Relaxed structures from a DFT study of F on O's site next to a vacancy of Sn in SnO2 (P42/mnm)

They can include metastable forms, forms that only their symmetry keeps from distorting, and reference structures, such as a clean host or a free molecule. Many lattices were held, and may come from another functional. Learned potentials proposed many of the starting structures, and made any amorphous part.

A supercell with the defect (1 F, 79 O and 39 Sn atoms, charge -2, net moment 1 μB), relaxed in HSE06:
119
Lattice="9.5191 -4.7596 -6.4013 -4.7596 -9.5191 6.4013 -9.5191 4.7596 -6.4013" pbc="T T T"
O 0.873 -0.988 -11.16
O 1.458 -3.327 -9.579
O -1.463 -1.456 -9.574
Sn -0.019 -0.012 -9.585
O -3.302 1.437 -9.593
O -3.911 -5.662 -8.015
O -0.893 -3.82 -7.974
O 3.835 -3.834 -7.996
Sn -2.378 -2.395 -7.992
Sn 2.387 -2.366 -8.005
O -3.837 -0.924 -7.994
O 0.922 -0.92 -7.975
O -5.686 0.924 -8.004
Sn -4.733 -9.487 -6.381
O 3.319 -6.217 -6.404
Sn -4.74 -4.809 -6.45
Sn 4.765 -4.761 -6.4
Sn 0.06 -4.709 -6.408
O -3.306 -3.292 -6.4
O 1.488 -3.272 -6.389
O 6.198 -3.298 -6.408
O -6.218 -1.439 -6.407
O -1.447 -1.448 -6.39
Sn -4.765 0.006 -6.401
O -8.05 1.446 -6.419
O -3.3 1.439 -6.389
O -3.358 -8.12 -6.285
F -1.387 -6.145 -6.229
O -5.75 -8.639 -4.765
O -0.914 -8.577 -4.798
O 3.857 -8.6 -4.78
Sn -2.468 -7.227 -4.828
Sn -7.162 -7.144 -4.79
Sn 2.398 -7.148 -4.802
Sn 7.164 -7.124 -4.801
O -3.816 -5.669 -4.802
O 0.946 -5.666 -4.818
O 5.686 -5.681 -4.801
O -5.665 -3.844 -4.83
O -0.908 -3.821 -4.815
O 3.844 -3.837 -4.8
Sn -7.118 -2.379 -4.809
Sn -2.399 -2.391 -4.813
Sn 2.4 -2.37 -4.784
O -8.533 -0.887 -4.829
O -3.847 -0.926 -4.799
O 0.925 -0.912 -4.777
O -5.688 0.92 -4.793
Sn -7.165 2.362 -4.794
O -10.931 -1.388 -3.317
O -1.463 -10.973 -3.204
Sn -0.003 -9.508 -3.215
Sn 4.794 -9.537 -3.164
O -3.329 -8.087 -3.156
O 1.442 -8.043 -3.212
O 6.232 -8.035 -3.213
O -6.196 -6.238 -3.205
O -1.482 -6.241 -3.239
O 3.295 -6.198 -3.211
Sn -4.763 -4.766 -3.216
Sn -0.018 -4.782 -3.22
Sn 4.762 -4.764 -3.196
Sn -9.543 -4.712 -3.156
O -8.02 -3.3 -3.218
O -3.308 -3.308 -3.2
O 1.449 -3.311 -3.207
O -6.201 -1.462 -3.19
O -1.498 -1.483 -3.205
Sn -9.547 -0.037 -3.207
Sn -4.766 -0.001 -3.196
Sn -0.078 -0.048 -3.172
O -3.319 1.454 -3.193
Sn 2.385 -11.885 -1.6
O 0.915 -10.436 -1.605
O -5.686 -8.599 -1.576
O -0.921 -8.599 -1.601
O 3.794 -8.551 -1.603
Sn -7.135 -7.145 -1.594
Sn -2.379 -7.139 -1.604
Sn 2.374 -7.133 -1.605
O -8.55 -5.729 -1.598
O -3.837 -5.678 -1.602
O 0.921 -5.681 -1.621
O -10.366 -3.868 -1.592
O -5.675 -3.843 -1.598
O -0.924 -3.839 -1.619
Sn -7.151 -2.393 -1.596
Sn -2.39 -2.396 -1.588
Sn 2.374 -2.361 -1.602
O 0.86 -0.973 -1.601
O -8.574 -0.908 -1.574
O -3.837 -0.928 -1.6
O -1.433 -6.188 -0.05
O -1.449 -10.972 0.003
O 3.259 -10.978 0.021
Sn -4.744 -9.488 0.025
Sn 0.01 -9.516 0.012
O -3.279 -8.035 0.024
O 1.446 -8.047 0.002
O -10.995 -6.242 0.02
O -6.203 -6.236 0.013
Sn -4.762 -4.77 0.013
Sn -9.556 -4.739 -0.039
Sn 0.019 -4.748 -0.008
O -8.023 -3.315 0.018
O -3.3 -3.309 0.01
O -1.469 -1.432 -0.012
O 0.908 -10.44 1.63
O -5.718 -8.615 1.619
O -0.916 -8.6 1.584
Sn -7.162 -7.13 1.603
Sn -2.289 -7.048 1.621
O -8.62 -5.678 1.581
O -3.854 -5.702 1.597
O -0.871 -3.772 1.568
O -3.223 -8.294 3.023
O -1.452 -10.994 3.203
O -6.254 -6.209 3.186
O -5.706 -8.601 4.795
